Relaxed structures: Zn0.25Cd0.75Te/MgTe on MgTe(110)

Each layer is strained to the substrate's lattice, and an alloy is one quasirandom cell.

A superlattice of the two layers (Cd24Mg32Te64Zn8), relaxed in r2SCAN:
128
Lattice="9.1245 0 0 0 12.904 0 0 0 36.3162" pbc="T T T"
Cd 4.539 0.031 1.119
Te 2.283 4.729 1.147
Cd 0.02 6.42 1.114
Cd 4.544 6.429 1.125
Te 6.951 11.425 1.053
Zn 0.023 0.041 1.162
Te 6.843 4.769 1.175
Te 2.176 11.337 1.191
Te 0 1.713 3.255
Te 4.562 1.8 3.326
Zn 2.259 3.199 3.312
Zn 6.864 3.208 3.322
Te 0.101 8.164 3.33
Te 4.449 8.196 3.324
Zn 2.255 9.725 3.318
Cd 6.852 9.71 3.294
Cd 0.024 0.035 5.546
Cd 4.533 0.028 5.525
Te 2.271 4.719 5.494
Te 6.851 4.746 5.495
Cd 0.014 6.415 5.544
Cd 4.545 6.421 5.54
Te 2.277 11.231 5.501
Te 6.841 11.322 5.594
Te 4.557 1.581 7.874
Cd 2.258 3.192 7.881
Cd 6.873 3.192 7.883
Te 0 8.015 7.876
Te 4.563 8.046 7.875
Cd 2.264 9.711 7.904
Cd 6.86 9.707 7.91
Te 0.014 1.493 7.978
Zn 0.023 0.033 10.21
Cd 4.537 0.015 10.219
Te 2.283 4.752 10.235
Te 6.842 4.779 10.238
Cd 0.015 6.424 10.206
Cd 4.547 6.435 10.195
Te 6.95 11.423 10.167
Te 2.174 11.332 10.252
Te 0.002 1.712 12.292
Te 4.563 1.796 12.416
Zn 2.262 3.195 12.375
Zn 6.864 3.201 12.368
Te 0.102 8.17 12.421
Te 4.449 8.208 12.39
Zn 2.254 9.727 12.381
Cd 6.853 9.71 12.405
Te 6.846 4.758 14.528
Cd 0.023 0.045 14.588
Cd 4.533 0.045 14.637
Te 2.274 4.718 14.554
Cd 0.016 6.414 14.631
Cd 4.54 6.419 14.591
Te 2.279 11.241 14.56
Te 6.841 11.33 14.706
Cd 6.844 3.238 16.929
Cd 2.283 9.674 16.93
Te 0.002 1.574 16.972
Te 4.558 1.577 17.013
Cd 2.28 3.235 16.967
Te 0.001 8.001 16.976
Te 4.562 7.992 16.953
Cd 6.842 9.668 16.988
Te 6.844 4.849 19.268
Te 2.28 4.86 19.288
Mg 4.564 6.445 19.262
Mg 9.122 6.445 19.276
Te 2.281 11.29 19.266
Te 6.843 11.295 19.311
Mg -0.001 12.89 19.264
Mg 4.562 12.887 19.282
Te 0.001 1.609 21.535
Te 4.561 1.613 21.543
Mg 2.28 3.215 21.537
Mg 6.844 3.215 21.53
Te 0 8.063 21.544
Te 4.562 8.06 21.537
Mg 2.282 9.664 21.535
Mg 6.843 9.661 21.56
Te 2.281 4.834 23.811
Te 6.844 4.833 23.807
Mg 0.001 6.441 23.811
Mg 4.562 6.442 23.81
Te 2.281 11.288 23.807
Te 6.844 11.293 23.819
Mg 0.001 12.899 23.813
Mg 4.561 12.897 23.811
Te 0.001 1.609 26.091
Te 4.562 1.614 26.078
Mg 2.281 3.219 26.084
Mg 6.845 3.22 26.084
Te 0.001 8.064 26.079
Te 4.562 8.062 26.082
Mg 2.281 9.674 26.084
Mg 6.844 9.671 26.085
Mg 0.001 6.443 28.347
Mg 4.562 12.899 28.346
Mg 0.002 -0.001 28.371
Te 2.281 4.836 28.356
Te 6.845 4.835 28.361
Mg 4.563 6.442 28.354
Te 2.281 11.289 28.361
Te 6.845 11.293 28.351
Te 4.563 1.621 30.608
Mg 2.282 3.227 30.635
Mg 6.846 3.226 30.643
Te 0.002 8.06 30.614
Te 4.564 8.054 30.63
Mg 2.283 9.666 30.633
Mg 6.844 9.663 30.612
Te 0.003 1.615 30.653
Te 2.28 4.842 32.915
Te 6.85 4.831 32.933
Mg 0 6.447 32.886
Mg 4.568 6.452 32.917
Te 2.282 11.286 32.907
Te 6.847 11.29 32.869
Mg 0.003 12.892 32.926
Mg 4.565 12.887 32.86
Te 4.564 1.63 35.091
Te 0.002 8.085 35.134
Mg 2.263 3.177 35.155
Mg 6.873 3.179 35.192
Te 4.565 8.122 35.159
Mg 2.265 9.71 35.209
Mg 6.864 9.712 35.162
Te 0.012 1.533 35.255
